Relaxed structures from a DFT study of a free-standing 0.73 nm thick (111) film of Mo (Im-3m); 8 atomic layers

They can include metastable forms, forms that only their symmetry keeps from distorting, and reference structures, such as a clean host or a free molecule. Many lattices were held, and may come from another functional.

A film (8 Mo atoms), relaxed in PBEsol:
8
Lattice="4.4605 0 0 2.2303 3.8629 0 0 0 21.4" pbc="T T F"
Mo 2.23 1.288 7.792
Mo 0 0 8.522
Mo 4.461 2.575 9.253
Mo 2.23 1.288 10.254
Mo 0 0 11.146
Mo 4.461 2.575 12.147
Mo 2.23 1.288 12.878
Mo 0 0 13.608

A film (8 Mo atoms), relaxed in r2SCAN:
8
Lattice="4.4605 0 0 2.2303 3.8629 0 0 0 21.4" pbc="T T F"
Mo 2.23 1.288 7.738
Mo 0 0 8.494
Mo 4.461 2.575 9.27
Mo 2.23 1.288 10.229
Mo 0 0 11.171
Mo 4.461 2.575 12.13
Mo 2.23 1.288 12.906
Mo 0 0 13.662
